Relaxed crystal structures

K5SiN3 (P-1), relaxed in r2SCAN:
{"group": "P-1", "cell": {"a": 4.724, "b": 8.994, "c": 16.496, "alpha": 96.47, "beta": 95.03, "gamma": 103.3}, "sites": [["K", "2i", 0.0188, 0.1387, 0.3529], ["K", "2i", 0.0808, 0.7998, 0.9436], ["K", "2i", 0.3285, 0.7769, 0.4379], ["K", "2i", 0.3796, 0.7897, 0.1426], ["K", "2i", 0.4223, 0.5423, 0.825], ["Si", "2i", 0.2487, 0.4978, 0.999], ["N", "2i", 0.0338, 0.513, 0.0799], ["N", "2i", 0.1215, 0.0404, 0.5116], ["N", "2i", 0.4382, 0.3504, 0.9993]]}

K5SiN3 (P-62m), relaxed in r2SCAN:
{"group": "P-62m", "cell": {"a": 7.087, "c": 4.607}, "sites": [["Si", "1a", 0, 0, 0], ["N", "3f", 0.2409, 0, 0], ["K", "3g", 0.7056, 0, 0.5], ["K", "2c", "1/3", "2/3", 0]]}

K5SiN3 (C2/m), no spin, relaxed in r2SCAN:
{"group": "C2/m", "cell": {"a": 13.212, "b": 9.39, "c": 9.417, "beta": 126.65}, "sites": [["Si", "4i", 0.0449, 0, 0.9135], ["N", "4g", 0, 0.1382, 0], ["N", "4i", 0.2053, 0, 0.0052], ["N", "4i", 0.9456, 0, 0.681], ["K", "8j", 0.093, 0.3063, 0.8651], ["K", "8j", 0.219, 0.1658, 0.3003], ["K", "4i", 0.1401, 0, 0.6643]]}

K5SiN3 (P-4m2), relaxed in r2SCAN:
{"group": "P-4m2", "cell": {"a": 5.744, "c": 98.077}, "sites": [["Si", "4h", 0.2493, 0.2493, 0], ["Si", "2e", 0, 0, 0.022], ["Si", "2g", 0, 0.5, 0.0219], ["N", "4j", 0.2367, 0, 0.0103], ["N", "4k", 0.2363, 0.5, 0.0098], ["N", "4j", 0.2518, 0, 0.9688], ["K", "2f", 0.5, 0.5, 0.0326], ["K", "2e", 0, 0, 0.0531], ["K", "2f", 0.5, 0.5, 0.0853], ["K", "2e", 0, 0, 0.1091], ["K", "2f", 0.5, 0.5, 0.1342], ["K", "2e", 0, 0, 0.1591], ["K", "2f", 0.5, 0.5, 0.1841], ["K", "2e", 0, 0, 0.2089], ["K", "2f", 0.5, 0.5, 0.234], ["K", "2e", 0, 0, 0.2587], ["K", "2f", 0.5, 0.5, 0.2839], ["K", "2e", 0, 0, 0.3085], ["K", "2f", 0.5, 0.5, 0.3337], ["K", "2e", 0, 0, 0.3582], ["K", "2f", 0.5, 0.5, 0.3835], ["K", "2e", 0, 0, 0.4084], ["K", "2f", 0.5, 0.5, 0.4322], ["K", "2g", 0, 0.5, 0.4666], ["K", "2g", 0, 0.5, 0.5333], ["K", "1c", 0.5, 0.5, 0.5], ["K", "1d", 0, 0, 0.5], ["N", "2e", 0, 0, 0.4604], ["N", "2e", 0, 0, 0.4723], ["N", "2f", 0.5, 0.5, 0.4599], ["N", "2f", 0.5, 0.5, 0.472], ["N", "2g", 0, 0.5, 0.494], ["N", "2g", 0, 0.5, 0.5059]]}

K5SiN3 (P21/m), relaxed in r2SCAN:
{"group": "P2_1/m", "cell": {"a": 6.366, "b": 4.841, "c": 78.236, "beta": 91.51}, "sites": [["Si", "4f", 0.2791, 0, 0.0343], ["N", "2e", 0.4329, 0.25, 0.0453], ["N", "2e", 0.1265, 0.25, 0.0228], ["N", "2e", 0.4211, 0.75, 0.0229], ["N", "2e", 0.1384, 0.75, 0.0462], ["K", "2e", 0.6129, 0.75, 0.0585], ["K", "2e", 0.9036, 0.25, 0.0534], ["K", "2e", 0.9071, 0.75, 0.0139], ["K", "2e", 0.6138, 0.25, 0.012], ["Si", "4f", 0.7131, -0.0006, 0.1034], ["N", "2e", 0.8732, 0.75, 0.114], ["N", "2e", 0.549, 0.75, 0.0932], ["N", "2e", 0.8419, 0.25, 0.0904], ["N", "2e", 0.5856, 0.25, 0.1157], ["K", "2e", 0.1454, 0.25, 0.1173], ["K", "2e", 0.4484, 0.75, 0.1326], ["K", "2e", 0.3869, 0.25, 0.0791], ["K", "2e", 0.0868, 0.75, 0.0834], ["K", "2e", 0.8016, 0.25, 0.1464], ["N", "2e", 0.3958, 0.25, 0.1621], ["N", "2e", 0.2316, 0.25, 0.1546], ["K", "2e", 0.2266, 0.75, 0.1762], ["N", "2e", 0.8203, 0.75, 0.1703], ["N", "2e", 0.6396, 0.75, 0.1664], ["K", "2e", 0.685, 0.25, 0.1912], ["K", "2e", 0.1648, 0.75, 0.2318], ["K", "2e", 0.6734, 0.25, 0.2615], ["K", "2e", 0.1832, 0.75, 0.2936], ["K", "2e", 0.6933, 0.25, 0.3253], ["K", "2e", 0.2037, 0.75, 0.3573], ["K", "2e", 0.7138, 0.25, 0.3888], ["K", "2e", 0.2242, 0.75, 0.4205], ["K", "2e", 0.7345, 0.25, 0.4524], ["K", "2e", 0.2448, 0.75, 0.4842]]}

K5SiN3 (P-1), relaxed in r2SCAN:
{"group": "P-1", "cell": {"a": 4.801, "b": 10.173, "c": 26.735, "alpha": 80.24, "beta": 85.12, "gamma": 90.04}, "sites": [["K", "2i", 0.0064, 0.2586, 0.4869], ["K", "2i", 0.1, 0.3405, 0.2826], ["K", "2i", 0.1215, 0.5983, 0.0877], ["K", "2i", 0.161, 0.9503, 0.2135], ["K", "2i", 0.2431, 0.2855, 0.0135], ["K", "2i", 0.2547, 0.907, 0.9954], ["K", "2i", 0.3305, 0.3169, 0.8111], ["K", "2i", 0.3841, 0.7932, 0.8691], ["K", "2i", 0.4427, 0.9807, 0.6172], ["K", "2i", 0.4452, 0.4127, 0.62], ["Si", "2i", 0.0148, 0.0892, 0.8914], ["Si", "2i", 0.4854, 0.9067, 0.1083], ["N", "2i", 0.2192, 0.7935, 0.137], ["N", "2i", 0.2517, 0.0298, 0.0811], ["N", "2i", 0.2421, 0.1462, 0.9327], ["N", "2i", 0.2568, 0.5882, 0.9731], ["N", "2i", 0.2868, 0.0457, 0.8494], ["N", "2i", 0.4031, 0.5382, 0.9442]]}
